Relaxed structures: Fm-3m NaCl(100) on I-42m Cu2CdGeTe4(001)

5 cells of NaCl(100) on 2 of Cu2CdGeTe4(001), with [031] along [110]; the film is strained by −0.9% and −0.9% in the plane and +0.6% along its normal. The learned potential PET-MAD placed the film on the substrate, for up to three pairs of terminations. DFT then relaxed up to 6 Å on each side of the interface, with the rest of the substrate held and the rest of the film rigid, and the same atoms of each slab alone.

The interface (8 Cd, 35 Cl, 16 Cu, 8 Ge, 35 Na and 32 Te atoms), relaxed in r2SCAN+rVV10:
134
Lattice="6.1527 6.1527 0 -6.1527 6.1527 0 0 0 56" pbc="T T F"
Cu -3.073 6.184 7.328
Cu 3.08 6.184 7.328
Te -1.225 1.585 7.368
Te 1.264 4.595 7.37
Te -1.225 7.737 7.368
Te 1.264 10.747 7.37
Cd -3.078 9.22 8.943
Cd 3.074 9.22 8.943
Ge -0.003 6.15 9.059
Ge 6.15 6.15 9.059
Te -1.479 4.692 10.667
Te 4.674 4.692 10.667
Te -4.682 7.609 10.669
Te 1.471 7.609 10.669
Cu 0 3.076 12.001
Cu -3.076 6.153 12.001
Cu 3.076 6.153 12.001
Cu 0 9.229 12.001
Te -1.626 1.626 13.342
Te -4.527 4.527 13.342
Te 1.626 4.527 13.342
Te -1.626 7.779 13.342
Cd 0 0 14.986
Ge -3.076 3.076 14.986
Ge 3.076 3.076 14.986
Cd 0 6.153 14.986
Te 1.626 1.626 16.63
Te -1.626 4.527 16.63
Te 4.527 4.527 16.63
Te 1.626 7.779 16.63
Cu 0 3.076 17.97
Cu -3.076 6.153 17.97
Cu 3.076 6.153 17.97
Cu 0 9.229 17.97
Te -1.45 1.45 19.311
Te -4.702 4.702 19.311
Te 1.45 4.702 19.311
Te -1.45 7.603 19.311
Ge 0 0 20.955
Cd -3.076 3.076 20.955
Cd 3.076 3.076 20.955
Ge 0 6.153 20.955
Te 1.45 1.45 22.599
Te -1.45 4.702 22.599
Te 4.702 4.702 22.599
Te 1.45 7.603 22.599
Cu 0 3.076 23.939
Cu -3.076 6.153 23.939
Cu 3.076 6.153 23.939
Cu 0 9.229 23.939
Te -1.611 1.616 25.279
Te 1.617 4.53 25.28
Te -1.586 7.758 25.257
Te 1.591 10.695 25.257
Ge 2.99 9.175 26.872
Ge -2.988 9.272 26.875
Cd -0.074 6.087 26.982
Cd -6.079 6.206 26.984
Te 1.7 7.617 28.548
Cu -0.001 3.058 28.588
Te -1.896 4.552 28.586
Te 4.456 4.675 28.555
Te -4.247 7.732 28.587
Cu 0.005 9.225 29.355
Cl 0.033 9.209 31.778
Na 0.041 3.052 31.899
Na -3.569 4.299 31.864
Cl 2.473 4.26 31.929
Na 4.89 5.524 31.92
Cl -1.133 5.593 31.917
Cl -4.94 6.663 31.923
Na 1.341 6.735 31.908
Na -2.508 7.957 31.87
Cl 3.758 7.998 31.919
Cl 0.041 3.05 34.702
Cl -3.654 4.277 34.674
Na 2.491 4.279 34.68
Na -1.182 5.516 34.672
Cl 4.958 5.494 34.699
Na -4.886 6.737 34.675
Cl 1.277 6.761 34.694
Cl -2.415 7.975 34.677
Na 3.744 7.974 34.676
Na 0.042 9.203 34.683
Na 0.043 3.05 37.479
Na -3.649 4.281 37.479
Cl 2.504 4.281 37.479
Cl -1.188 5.511 37.479
Na 4.965 5.511 37.479
Cl -4.88 6.742 37.479
Na 1.273 6.742 37.479
Na -2.418 7.973 37.479
Cl 3.734 7.973 37.479
Cl 0.043 9.203 37.479
Cl 0.043 3.05 40.27
Cl -3.649 4.281 40.27
Na 2.504 4.281 40.27
Na -1.188 5.511 40.27
Cl 4.965 5.511 40.27
Na -4.88 6.742 40.27
Cl 1.273 6.742 40.27
Cl -2.418 7.973 40.27
Na 3.734 7.973 40.27
Na 0.043 9.203 40.27
Na 0.043 3.05 43.062
Na -3.649 4.281 43.062
Cl 2.504 4.281 43.062
Cl -1.188 5.511 43.062
Na 4.965 5.511 43.062
Cl -4.88 6.742 43.062
Na 1.273 6.742 43.062
Na -2.418 7.973 43.062
Cl 3.734 7.973 43.062
Cl 0.043 9.203 43.062
Cl 0.045 3.052 45.84
Cl -3.646 4.283 45.84
Cl 4.968 5.513 45.84
Cl 1.276 6.744 45.84
Cl -2.416 7.974 45.84
Na 2.514 4.288 45.871
Na -1.178 5.518 45.871
Na -4.87 6.749 45.871
Na 3.744 7.979 45.871
Na 0.053 9.21 45.871
Na 0.045 3.052 48.588
Na -3.647 4.283 48.588
Na 4.967 5.513 48.588
Na 1.275 6.744 48.588
Na -2.416 7.975 48.588
Cl 2.506 4.282 48.697
Cl -1.186 5.512 48.697
Cl -4.878 6.743 48.697
Cl 3.736 7.973 48.697
Cl 0.045 9.204 48.697

The strained slab of Fm-3m NaCl(100) alone (35 Cl and 35 Na atoms), relaxed in r2SCAN+rVV10:
70
Lattice="6.1527 6.1527 0 -6.1527 6.1527 0 0 0 30.24" pbc="T T F"
Cl 2.503 4.273 6.698
Cl -1.182 5.509 6.697
Cl -4.875 6.738 6.696
Cl 3.741 7.973 6.699
Cl 0.047 9.201 6.696
Na 0.054 3.05 6.809
Na -3.643 4.279 6.809
Na 4.963 5.507 6.805
Na 1.278 6.742 6.804
Na -2.415 7.97 6.805
Cl -3.644 4.278 9.55
Na 2.506 4.281 9.511
Na -1.185 5.513 9.512
Cl 4.969 5.511 9.548
Na -4.875 6.743 9.511
Cl 1.277 6.739 9.548
Cl -2.414 7.973 9.549
Na 3.737 7.967 9.512
Na 0.048 9.205 9.509
Cl 0.048 3.049 9.55
Na 0.048 3.047 12.326
Na -3.644 4.277 12.326
Cl 2.509 4.277 12.326
Cl -1.183 5.508 12.326
Na 4.97 5.508 12.326
Cl -4.875 6.738 12.326
Na 1.278 6.738 12.326
Na -2.413 7.969 12.326
Cl 3.739 7.969 12.326
Cl 0.048 9.199 12.326
Cl 0.048 3.047 15.118
Cl -3.644 4.277 15.118
Na 2.509 4.277 15.118
Na -1.183 5.508 15.118
Cl 4.97 5.508 15.118
Na -4.875 6.738 15.118
Cl 1.278 6.738 15.118
Cl -2.413 7.969 15.118
Na 3.739 7.969 15.118
Na 0.048 9.199 15.118
Na 0.048 3.047 17.909
Na -3.644 4.277 17.909
Cl 2.509 4.277 17.909
Cl -1.183 5.508 17.909
Na 4.97 5.508 17.909
Cl -4.875 6.738 17.909
Na 1.278 6.738 17.909
Na -2.413 7.969 17.909
Cl 3.739 7.969 17.909
Cl 0.048 9.199 17.909
Cl 0.05 3.048 20.687
Cl -3.641 4.279 20.687
Na 2.519 4.284 20.718
Na -1.173 5.515 20.718
Cl 4.973 5.51 20.687
Na -4.864 6.745 20.718
Cl 1.281 6.74 20.687
Cl -2.411 7.971 20.687
Na 3.749 7.976 20.718
Na 0.058 9.206 20.718
Na 0.05 3.049 23.436
Na -3.642 4.279 23.436
Na 4.972 5.51 23.436
Na 1.28 6.74 23.436
Na -2.411 7.971 23.436
Cl 2.511 4.278 23.544
Cl -1.181 5.508 23.544
Cl -4.872 6.739 23.544
Cl 3.741 7.97 23.544
Cl 0.05 9.2 23.544
